Relaxed crystal structures

ZnMoO4 (P2/c), relaxed in r2SCAN+rVV10:
{"group": "P2/c", "cell": {"a": 4.66, "b": 5.709, "c": 4.86, "beta": 90.02}, "sites": [["Zn", "2f", 0.5, 0.686, 0.25], ["Mo", "2e", 0, 0.1901, 0.25], ["O", "4g", 0.2185, 0.895, 0.4396], ["O", "4g", 0.256, 0.3785, 0.4057]]}

NiMoO4 (P2/c), relaxed in r2SCAN+rVV10:
{"group": "P2/c", "cell": {"a": 4.551, "b": 5.646, "c": 4.846, "beta": 89.04}, "sites": [["Ni", "2f", 0.5, 0.6587, 0.25], ["Mo", "2e", 0, 0.1863, 0.25], ["O", "4g", 0.2236, 0.8917, 0.4318], ["O", "4g", 0.2594, 0.38, 0.4083]]}

Zn2Mo3O8 (P63mc), relaxed in r2SCAN+rVV10:
{"group": "P6_3mc", "cell": {"a": 5.75, "c": 9.878}, "sites": [["Mo", "6c", 0.1454, 0.8546, 0.25], ["Zn", "2b", "1/3", "2/3", 0.9488], ["Zn", "2b", "1/3", "2/3", 0.5162], ["O", "2a", 0, 0, 0.3929], ["O", "2b", "1/3", "2/3", 0.1443], ["O", "6c", 0.4885, 0.5115, 0.3652], ["O", "6c", 0.1665, 0.8335, 0.6322]]}

Ni2Mo3O8 (P63mc), relaxed in r2SCAN+rVV10:
{"group": "P6_3mc", "cell": {"a": 5.712, "c": 9.864}, "sites": [["Mo", "6c", 0.1457, 0.8543, 0.25], ["Ni", "2b", "1/3", "2/3", 0.9522], ["Ni", "2b", "1/3", "2/3", 0.5131], ["O", "2a", 0, 0, 0.3929], ["O", "2b", "1/3", "2/3", 0.1478], ["O", "6c", 0.4896, 0.5104, 0.3674], ["O", "6c", 0.1696, 0.8304, 0.6327]]}

Mg2Mo3O8 (P63mc), relaxed in r2SCAN+rVV10:
{"group": "P6_3mc", "cell": {"a": 5.743, "c": 9.88}, "sites": [["Mo", "6c", 0.1456, 0.8544, 0.25], ["Mg", "2b", "1/3", "2/3", 0.9468], ["Mg", "2b", "1/3", "2/3", 0.5112], ["O", "2a", 0, 0, 0.3933], ["O", "2b", "1/3", "2/3", 0.1443], ["O", "6c", 0.4876, 0.5124, 0.3665], ["O", "6c", 0.1675, 0.8325, 0.6323]]}

Ag2MoO4 (Pnma), relaxed in r2SCAN+rVV10:
{"group": "Pnma", "cell": {"a": 10.589, "b": 7.149, "c": 5.387}, "sites": [["Ag", "4a", 0, 0, 0], ["Ag", "4c", 0.1131, 0.25, 0.4886], ["Mo", "4c", 0.3113, 0.25, 0.9954], ["O", "4c", 0.1453, 0.25, 0.9284], ["O", "4c", 0.3428, 0.25, 0.3171], ["O", "8d", 0.3814, 0.4515, 0.8601]]}

Ag2MoO4 (Cmcm), relaxed in r2SCAN+rVV10:
{"group": "Cmcm", "cell": {"a": 6.176, "b": 9.415, "c": 7.149}, "sites": [["Ag", "4a", 0, 0, 0], ["Ag", "4c", 0, 0.2798, 0.25], ["Mo", "4c", 0, 0.6345, 0.25], ["O", "8f", 0, 0.255, 0.5488], ["O", "8g", 0.2326, 0.5233, 0.25]]}

Na2MoO4 (Pnma), relaxed in r2SCAN+rVV10:
{"group": "Pnma", "cell": {"a": 11.426, "b": 6.809, "c": 5.355}, "sites": [["Na", "4a", 0, 0, 0], ["Na", "4c", 0.2759, 0.25, 0.9911], ["Mo", "4c", 0.0958, 0.25, 0.4346], ["O", "4c", 0.092, 0.25, 0.7676], ["O", "4c", 0.4538, 0.25, 0.1979], ["O", "8d", 0.1655, 0.0424, 0.3057]]}

Ag2MoO4 (Fddd), relaxed in r2SCAN+rVV10:
{"group": "Fddd", "origin": 2, "cell": {"a": 6.754, "b": 12.342, "c": 9.971}, "sites": [["Mo", "8a", 0.125, 0.125, 0.125], ["Ag", "16g", 0.125, 0.125, 0.4782], ["O", "32h", 0.9749, 0.0437, 0.2309]]}

Ag2MoO4 (Pnnm), relaxed in r2SCAN+rVV10:
{"group": "Pnnm", "cell": {"a": 6.177, "b": 9.995, "c": 11.788}, "sites": [["Ag", "2a", 0, 0, 0], ["Ag", "2c", 0, 0.5, 0], ["Ag", "4e", 0, 0, 0.2759], ["Ag", "8h", 0.0139, 0.245, 0.1448], ["Mo", "4f", 0, 0.5, 0.3522], ["Mo", "4g", 0.4805, 0.7233, 0], ["O", "4g", 0.3007, 0.3921, 0], ["O", "4g", 0.3362, 0.9154, 0], ["O", "8h", 0.1643, 0.6551, 0.3865], ["O", "8h", 0.1853, 0.4213, 0.2586], ["O", "8h", 0.1859, 0.1734, 0.3837]]}
